Relaxed point defects in Cd5SeS4 (R3m)

Each is one defect in a periodic cell, named by the atoms that it adds and removes. Nearby atoms may have rearranged, and its site needn't be the most stable one. Unless it was free, the lattice is the bulk crystal's, which may come from another functional.

N in place of one Se atom (Cd35NS28Se6, charge +1), loosely relaxed in r2SCAN+rVV10:
70
Lattice="-8.3411 -7.2236 0 2.0853 -10.8354 0 0 -2.4079 17.0432" pbc="T T T"
Cd -4.608 -14.345 0.174
Cd -6.442 -11.28 0.162
N -6.657 -13.476 0.4
S 0.799 -6.755 1.876
S -1.952 -10.842 2.433
S -4.089 -7.114 2.432
S -6.236 -17.941 2.483
S -1.884 -3.579 2.47
S -3.901 -14.417 2.62
S -6.016 -10.602 2.592
Cd -6.074 -15.533 3.298
Cd 0.112 -12.038 3.334
Cd 0.266 -4.684 3.287
Cd -4.063 -12.029 3.367
Cd -2.374 -8.614 3.382
Cd -6.233 -8.203 3.363
Cd -3.894 -4.767 3.39
S -6.272 -15.606 5.818
S -2.031 -8.404 5.837
S 0.044 -4.84 5.801
S -4.122 -11.991 5.914
S 0.04 -12.05 5.863
S -6.23 -8.371 5.897
S -4.144 -4.815 5.907
Cd -4.194 -16.799 6.696
Cd -6.209 -13.22 6.702
Cd -2.049 -13.239 6.697
Cd 0.044 -9.654 6.676
Cd -4.153 -9.585 6.739
Cd -2.04 -5.993 6.675
Cd 0.047 -2.439 6.654
S -4.227 -16.829 9.241
S -2.056 -13.237 9.243
S -0.006 -9.63 9.228
S -2.109 -6.043 9.209
S -0.013 -2.463 9.204
S -6.268 -13.259 9.253
S -4.185 -9.626 9.266
Cd -6.279 -18.131 10.004
Cd -4.138 -14.418 10.043
Cd -4.22 -7.205 10.023
Cd -0.037 -7.22 10.044
Cd -6.263 -10.854 10.072
Cd -2.092 -10.834 10.055
Cd -2.089 -3.657 10.071
S -6.333 -18.141 12.587
S -4.184 -14.452 12.615
S -2.164 -10.883 12.601
S -6.316 -10.831 12.614
S -4.252 -7.231 12.558
S -0.079 -7.24 12.625
S -2.142 -3.72 12.608
Cd -6.294 -15.698 12.903
Cd -0.107 -12.146 13.354
Cd -2.201 -8.471 13.361
Cd -2.135 -15.722 13.5
Cd -4.254 -12.044 13.469
Cd -6.288 -8.439 13.462
Cd -0.02 -4.822 13.479
Se -0.011 -12.164 15.983
Se -2.243 -8.473 15.992
Se -2.403 -15.696 16.116
Se -4.475 -12.226 16.086
Se -6.375 -8.303 16.084
Se -0.046 -5.019 16.1
Cd 0.022 -9.627 16.375
Cd -2.208 -13.212 16.942
Cd -4.347 -9.755 16.947
Cd -2.306 -6.029 17.009
Cd 0.027 -2.569 17.006

N in place of one Se atom (Cd35NS28Se6, charge +3, atomic moments summing to 1.3 μB), loosely relaxed in r2SCAN+rVV10:
70
Lattice="-8.3411 -7.2236 0 2.0853 -10.8354 0 0 -2.4079 17.0432" pbc="T T T"
Cd -4.256 -14.557 0.046
Cd -4.044 -7.387 0.017
Cd -2.22 -3.727 0.028
Cd -0.003 -0.248 0.015
Cd -2.108 -10.968 0.105
Cd -6.24 -10.502 0.148
Cd 0.087 -7.291 0.054
S -6.239 -18.1 2.509
S -4.228 -14.445 2.512
S -4.163 -7.257 2.509
S 0.053 -7.219 2.522
S -2.116 -3.609 2.511
S -6.262 -10.857 2.558
S -2.085 -10.84 2.577
Cd -2.06 -8.412 3.328
Cd -4.204 -4.835 3.28
Cd -0.05 -4.816 3.33
Cd -6.256 -15.713 3.379
Cd -4.157 -12.055 3.363
Cd 0.014 -12.047 3.358
Cd -6.243 -8.425 3.398
S -2.098 -8.394 5.848
S -4.174 -4.783 5.804
S -0.001 -4.835 5.847
S -6.249 -15.665 5.899
S -4.18 -12.026 5.871
S 0.031 -12.01 5.88
S -6.263 -8.411 5.913
Cd -4.122 -16.823 6.645
Cd -6.252 -13.245 6.631
Cd -2.071 -13.216 6.582
Cd -4.161 -9.622 6.635
Cd -0.039 -9.596 6.632
Cd -2.112 -5.99 6.62
Cd 0 -2.452 6.626
S -2.067 -13.2 9.123
S -4.137 -16.819 9.229
S -6.257 -13.197 9.186
S -4.14 -9.618 9.182
S -0.021 -9.566 9.215
S -2.141 -5.965 9.16
S -0.015 -2.434 9.206
Cd -6.259 -18.051 9.39
Cd -4.148 -14.375 9.859
Cd -6.216 -10.789 9.935
Cd -2.078 -10.842 9.949
Cd -0.04 -7.122 9.859
Cd -4.15 -7.247 9.966
Cd -2.14 -3.586 9.97
S -3.961 -14.316 12.435
S -0.135 -7.032 12.436
S -0.052 -14.394 12.529
S -6.299 -10.78 12.504
S -2.073 -10.739 12.51
S -4.121 -7.209 12.528
Cd -6.227 -14.874 12.986
Cd -4.181 -11.921 13.286
Cd -2.045 -15.704 13.434
Cd -2.029 -8.385 13.434
Cd -0.051 -4.65 13.388
Cd -0.519 -12.252 13.672
Cd -5.768 -8.642 13.654
S -6.251 -17.037 14.453
N -6.253 -16.534 15.941
Se -4.136 -12.193 15.926
Se -2.216 -15.741 16.037
Se -1.977 -8.528 16.038
Se -0.062 -5.047 15.979
Se 0.001 -12.16 16.173
Se -6.224 -8.589 16.17

N in place of one Se atom (Cd35NS28Se6, atomic moments summing to 0.7 μB), loosely relaxed in r2SCAN+rVV10:
70
Lattice="-8.3411 -7.2236 0 2.0853 -10.8354 0 0 -2.4079 17.0432" pbc="T T T"
S -4.193 -14.428 2.395
S -6.258 -10.881 2.418
S 0.043 -7.201 2.41
S -6.248 -18.064 2.51
S -2.08 -10.825 2.509
S -4.167 -7.226 2.516
S -2.088 -3.618 2.514
Cd -6.243 -15.63 3.314
Cd -4.181 -12.054 3.317
Cd 0.002 -12.044 3.339
Cd -6.253 -8.482 3.286
Cd -2.032 -8.397 3.285
Cd -4.216 -4.792 3.291
Cd 0.013 -4.828 3.334
S -6.253 -8.441 5.836
S -2.066 -8.415 5.836
S -4.177 -4.82 5.844
S -6.254 -15.651 5.857
S -4.171 -12.042 5.859
S -0.009 -12.044 5.884
S 0.004 -4.805 5.874
Cd -4.171 -16.869 6.683
Cd -2.097 -13.259 6.71
Cd -6.255 -13.247 6.702
Cd -4.154 -9.626 6.668
Cd 0.003 -9.63 6.7
Cd -2.085 -6.017 6.692
Cd 0.005 -2.397 6.712
S -4.167 -16.857 9.229
S -6.256 -13.239 9.245
S -4.164 -9.626 9.216
S -0.003 -9.631 9.244
S -2.054 -6.025 9.243
S -2.114 -13.267 9.257
S 0 -2.372 9.258
Cd -6.253 -18.021 10.12
Cd -4.203 -14.472 10.123
Cd -6.253 -10.824 10.056
Cd -2.089 -10.848 10.057
Cd -4.157 -7.219 10.053
Cd 0.027 -7.238 10.121
Cd -2.082 -3.61 10.052
S -6.257 -10.831 12.603
S -2.085 -10.84 12.604
S -4.165 -7.214 12.597
S -2.083 -3.604 12.604
S -6.25 -17.978 12.664
S -4.247 -14.487 12.669
S 0.072 -7.269 12.666
Cd -2.102 -15.63 13.411
Cd -4.163 -12.061 13.412
Cd 0.028 -12.03 13.417
Cd -6.268 -8.424 13.408
Cd -2.073 -8.413 13.407
Cd -0.006 -4.845 13.405
Cd -6.252 -15.664 13.854
N -6.239 -15.676 16.044
Se -2.144 -15.619 16.064
Se -4.281 -12.105 16.068
Se 0.072 -11.942 16.074
Se -2.022 -8.484 16.06
Se -6.245 -8.334 16.063
Se 0.035 -4.904 16.059
Cd -4.472 -16.633 16.868
Cd -6.294 -13.655 16.911
Cd 0.324 -9.401 16.894
Cd -2.07 -13.16 17.021
Cd -8.294 -9.673 17.022
Cd -4.176 -9.639 17.038
Cd -2.14 -6.039 17.025

N in place of one Se atom (Cd35NS28Se6, charge +2, atomic moments summing to 0.7 μB), loosely relaxed in r2SCAN+rVV10:
70
Lattice="-8.3411 -7.2236 0 2.0853 -10.8354 0 0 -2.4079 17.0432" pbc="T T T"
Cd -4.491 -14.412 0.145
Cd -6.433 -11.157 0.13
N -6.55 -13.441 0.502
S 1.013 -6.652 1.925
S -1.998 -10.832 2.441
S -4.13 -7.15 2.45
S -6.254 -18.017 2.475
S -1.978 -3.566 2.457
S -3.91 -14.425 2.606
S -6.033 -10.655 2.583
Cd -5.963 -15.677 3.347
Cd 0.164 -4.518 3.328
Cd -4.055 -12.043 3.406
Cd 0.049 -12.023 3.369
Cd -6.244 -8.259 3.386
Cd -3.942 -4.808 3.423
Cd -2.536 -8.693 3.524
S -6.272 -15.623 5.831
S 0.027 -4.851 5.804
S 0.031 -12.055 5.876
S -4.131 -12.001 5.922
S -6.24 -8.399 5.902
S -2.058 -8.415 5.917
S -4.165 -4.815 5.92
Cd -4.193 -16.827 6.715
Cd -6.218 -13.226 6.692
Cd -2.056 -13.237 6.713
Cd 0.036 -9.663 6.695
Cd -2.069 -5.98 6.699
Cd 0.03 -2.445 6.675
Cd -4.176 -9.608 6.775
S -4.216 -16.846 9.242
S -6.275 -13.26 9.226
S -2.06 -13.237 9.239
S -0.004 -9.637 9.23
S -2.117 -6.03 9.22
S -0.019 -2.47 9.205
S -4.19 -9.635 9.285
Cd -6.277 -18.136 9.979
Cd -4.148 -14.422 9.99
Cd -2.092 -10.837 10.043
Cd -4.211 -7.214 10.025
Cd -0.043 -7.22 10.002
Cd -6.272 -10.859 10.052
Cd -2.098 -3.644 10.068
S -6.317 -18.136 12.558
S -4.173 -14.442 12.558
S -2.156 -10.886 12.591
S -6.317 -10.835 12.593
S -4.226 -7.234 12.563
S -0.08 -7.239 12.58
S -2.137 -3.686 12.609
Cd -6.284 -15.685 12.762
Cd -0.087 -12.113 13.342
Cd -2.177 -8.481 13.334
Cd -2.135 -15.704 13.44
Cd -4.258 -12.043 13.413
Cd -6.279 -8.438 13.401
Cd -0.024 -4.827 13.417
Se 0.038 -12.116 16
Se -2.227 -8.432 15.999
Se -6.34 -8.332 16.046
Se -2.38 -15.65 16.072
Se -4.426 -12.212 16.051
Se -0.052 -5.005 16.059
Cd -0.071 -9.637 16.557
Cd -2.177 -13.184 16.944
Cd -8.283 -9.79 16.997
Cd -4.322 -9.76 16.961
Cd -2.31 -5.978 16.988

N in place of one Se atom (Cd80NS64Se15, charge -1), relaxed in r2SCAN+rVV10:
160
Lattice="-16.6823 0 0 -8.3411 -14.4473 0 -8.3411 4.8158 17.0432" pbc="T T T"
Cd -8.348 -7.227 -0.001
Cd -10.424 -3.602 -0.001
Cd -6.247 -3.617 -0.001
S -18.742 -10.822 2.407
S -14.618 -10.818 2.405
S -16.683 -7.252 2.404
S -22.936 -10.837 2.53
S -10.433 -10.831 2.528
S -20.847 -7.234 2.522
S -12.525 -7.221 2.524
S -8.345 -7.224 2.534
S -18.765 -3.619 2.526
S -14.601 -3.61 2.528
S -10.428 -3.607 2.534
S -6.254 -3.611 2.533
S -16.683 0.002 2.532
S -12.506 0.007 2.526
S -8.335 0.013 2.524
S -4.17 0.003 2.53
Cd -25.029 -12.032 3.341
Cd -20.796 -12.006 3.284
Cd -16.679 -11.996 3.296
Cd -12.568 -12.008 3.284
Cd -22.934 -8.428 3.343
Cd -18.732 -8.448 3.296
Cd -14.636 -8.446 3.296
Cd -10.442 -8.423 3.341
Cd -16.682 -4.882 3.282
Cd -20.849 -4.828 3.339
Cd -12.518 -4.817 3.344
Cd -8.343 -4.814 3.35
Cd -18.772 -1.211 3.339
Cd -14.59 -1.202 3.338
Cd -10.418 -1.191 3.34
Cd -6.258 -1.197 3.344
S -20.845 -12.032 5.839
S -16.683 -12.037 5.85
S -12.521 -12.034 5.838
S -18.767 -8.427 5.849
S -14.599 -8.426 5.849
S -16.682 -4.825 5.837
S -25.025 -12.033 5.885
S -22.941 -8.426 5.885
S -10.426 -8.425 5.883
S -20.854 -4.816 5.882
S -12.508 -4.814 5.886
S -8.34 -4.816 5.888
S -18.771 -1.207 5.884
S -14.59 -1.205 5.883
S -10.424 -1.205 5.883
S -6.254 -1.207 5.886
Cd -25.025 -9.626 6.72
Cd -20.845 -9.631 6.683
Cd -16.684 -9.63 6.67
Cd -12.522 -9.631 6.681
Cd -22.938 -6.02 6.718
Cd -18.763 -6.026 6.682
Cd -14.602 -6.025 6.682
Cd -10.425 -6.02 6.717
Cd -20.856 -2.412 6.72
Cd -16.681 -2.422 6.685
Cd -12.506 -2.409 6.719
Cd -8.34 -2.409 6.717
Cd -18.782 1.211 6.686
Cd -14.585 1.212 6.685
Cd -10.424 1.212 6.682
Cd -6.261 1.212 6.682
S -20.85 -9.628 9.223
S -16.68 -9.632 9.213
S -12.511 -9.631 9.221
S -18.765 -6.021 9.222
S -14.593 -6.022 9.222
S -16.68 -2.413 9.227
S -18.771 1.206 9.229
S -14.592 1.208 9.228
S -10.423 1.205 9.222
S -6.257 1.203 9.223
S -25.022 -9.596 9.262
S -22.941 -6.016 9.251
S -10.421 -6.017 9.25
S -20.882 -2.426 9.262
S -12.481 -2.424 9.261
S -8.342 -2.413 9.25
Cd -18.765 -10.835 10.048
Cd -14.597 -10.837 10.047
Cd -16.68 -7.226 10.047
Cd -27.105 -10.829 10.059
Cd -22.938 -10.827 10.06
Cd -25.023 -7.191 10.148
Cd -20.854 -7.22 10.063
Cd -12.507 -7.224 10.063
Cd -22.967 -3.627 10.149
Cd -18.773 -3.614 10.059
Cd -14.589 -3.615 10.058
Cd -10.399 -3.629 10.147
Cd -20.858 -0.007 10.06
Cd -16.681 -0.001 10.052
Cd -12.506 -0.005 10.058
Cd -8.341 -0.005 10.063
S -27.111 -10.825 12.594
S -22.935 -10.82 12.595
S -18.768 -10.832 12.585
S -14.599 -10.836 12.584
S -20.861 -7.212 12.597
S -16.68 -7.223 12.585
S -12.498 -7.222 12.597
S -18.775 -3.617 12.593
S -14.589 -3.62 12.593
S -20.865 -0.002 12.594
S -16.683 0.002 12.591
S -12.504 -0.001 12.592
S -8.347 -0.012 12.597
S -25.022 -7.134 12.671
S -27.034 -3.659 12.672
S -23.018 -3.653 12.673
Cd -27.073 -8.409 13.443
Cd -22.967 -8.404 13.443
Cd -18.777 -8.42 13.407
Cd -14.587 -8.423 13.406
Cd -20.888 -4.793 13.441
Cd -16.684 -4.813 13.416
Cd -12.482 -4.803 13.438
Cd -22.942 -1.238 13.439
Cd -18.777 -1.206 13.412
Cd -14.592 -1.209 13.411
Cd -10.431 -1.243 13.439
Cd -20.852 2.407 13.416
Cd -16.681 2.418 13.413
Cd -12.515 2.408 13.415
Cd -8.344 2.397 13.406
Cd -25.027 -4.816 13.909
Se -31.271 -8.434 16.043
Se -18.763 -8.418 16.045
Se -14.589 -1.216 16.049
Se -25.03 2.405 16.042
Se -27.081 -8.335 16.073
Se -22.931 -8.326 16.071
Se -29.107 -4.87 16.066
N -25.023 -4.818 16.071
Se -20.944 -4.838 16.069
Se -16.684 -4.834 16.06
Se -27.044 -1.271 16.068
Se -23.02 -1.256 16.068
Se -18.779 -1.201 16.051
Se -20.867 2.42 16.059
Se -16.671 2.422 16.052
Se -12.491 2.416 16.058
Cd -26.753 -5.817 16.869
Cd -23.287 -5.808 16.866
Cd -25.031 -2.815 16.861
Cd -29.141 -9.588 17.033
Cd -24.999 -9.589 17.023
Cd -20.881 -9.597 17.037
Cd -31.234 -6.014 17.038
Cd -18.831 -5.997 17.036
Cd -29.169 -2.449 17.02
Cd -20.895 -2.411 17.024
Cd -27.097 1.138 17.033
Cd -22.954 1.157 17.035
Cd -8.34 4.814 17.041
